Relaxed surfaces of Hf4C3O (Pm-3m)

Miller indices refer to the conventional cell with roughly a = 4.6 Å. A slab's termination, or an adsorbate's site, needn't be the most stable one. Unless it was free, the lattice is the bulk crystal's, which may come from another functional.

A (100) slab (9 C, 12 Hf and 3 O atoms), relaxed in r2SCAN with the first 8 atoms held:
24
Lattice="4.6087 0 0 0 4.6087 0 0 0 26.5218" pbc="T T F"
O 0 0 12.109
Hf 2.304 0 12.109
Hf 0 2.304 12.109
C 2.304 2.304 12.109
Hf 0 0 14.413
C 2.304 0 14.413
C 0 2.304 14.413
Hf 2.304 2.304 14.413
C 2.304 2.304 7.386
O 0 0 7.54
Hf 2.304 0 7.623
Hf 0 2.304 7.623
Hf 0 0 9.818
C 2.304 0 9.774
C 0 2.304 9.774
Hf 2.304 2.304 9.856
Hf 2.304 0 16.692
Hf 0 2.304 16.692
O 0 0 16.76
C 2.304 2.304 16.756
Hf 2.304 2.304 18.939
Hf 0 0 18.966
C 2.304 0 19.012
C 0 2.304 19.012

A (110) slab (12 C, 16 Hf and 4 O atoms), relaxed in r2SCAN:
32
Lattice="4.6087 0 0 0 6.5177 0 0 0 28.0354" pbc="T T F"
C 2.304 1.719 7.616
Hf 0 1.629 7.728
C 0 0.051 9.099
Hf 2.304 0.072 9.188
O 0 3.16 9.191
Hf 2.304 3.164 9.228
C 2.304 1.617 10.749
Hf 0 4.866 10.679
C 2.304 4.901 10.692
Hf 0 1.609 10.863
Hf 2.304 0 12.404
C 0 3.277 12.381
Hf 2.304 3.271 12.409
O 0 6.497 12.402
Hf 0 1.646 14.046
C 2.304 1.629 14.027
Hf 0 4.905 13.989
C 2.304 4.888 14.009
Hf 2.304 0.012 15.626
O 0 3.238 15.634
Hf 2.304 3.258 15.631
C 0 0.018 15.655
Hf 0 4.868 17.172
C 2.304 1.642 17.343
C 2.304 4.875 17.286
Hf 0 1.608 17.356
Hf 2.304 3.33 18.848
O 0 6.419 18.844
Hf 2.304 6.423 18.807
C 0 3.31 18.936
Hf 0 4.888 20.308
C 2.304 4.978 20.419

A (310) slab (21 C, 28 Hf and 7 O atoms), relaxed in r2SCAN with the first 20 atoms held:
56
Lattice="4.6087 0 0 0 14.574 0 0 0 25.2018" pbc="T T F"
C 0 4.372 11.144
Hf 2.304 4.372 11.144
O 0 11.659 11.144
Hf 2.304 11.659 11.144
Hf 0 2.186 11.872
C 2.304 2.186 11.872
Hf 0 9.473 11.872
C 2.304 9.473 11.872
C 0 0 12.601
Hf 2.304 0 12.601
O 0 7.287 12.601
Hf 2.304 7.287 12.601
Hf 0 5.101 13.33
C 2.304 5.101 13.33
Hf 0 12.388 13.33
C 2.304 12.388 13.33
O 0 2.915 14.058
Hf 2.304 2.915 14.058
C 0 10.202 14.058
Hf 2.304 10.202 14.058
Hf 0 0.545 7.588
C 2.304 0.629 7.551
C 0 13.125 8.237
O 0 5.691 8.32
Hf 2.304 13.101 8.349
Hf 2.304 5.698 8.375
C 2.304 3.724 8.909
C 2.304 10.929 8.955
Hf 0 10.953 9.045
Hf 0 3.682 9.082
Hf 2.304 1.499 9.577
O 0 1.411 9.657
C 0 8.788 9.675
Hf 2.304 8.848 9.769
Hf 0 6.629 10.333
C 2.304 6.563 10.319
C 2.304 13.828 10.4
Hf 0 13.872 10.463
Hf 0 8.002 14.721
C 2.304 8.021 14.793
Hf 0 0.617 14.876
C 2.304 0.706 14.881
Hf 2.304 13.022 15.402
O 0 13.047 15.455
Hf 2.304 5.789 15.586
C 0 5.852 15.621
Hf 0 3.581 16.149
Hf 0 10.914 16.107
C 2.304 3.564 16.209
C 2.304 10.995 16.362
Hf 2.304 8.769 16.813
C 0 1.562 16.911
Hf 2.304 1.571 16.877
O 0 8.777 16.887
Hf 0 6.78 17.572
C 2.304 6.821 17.753
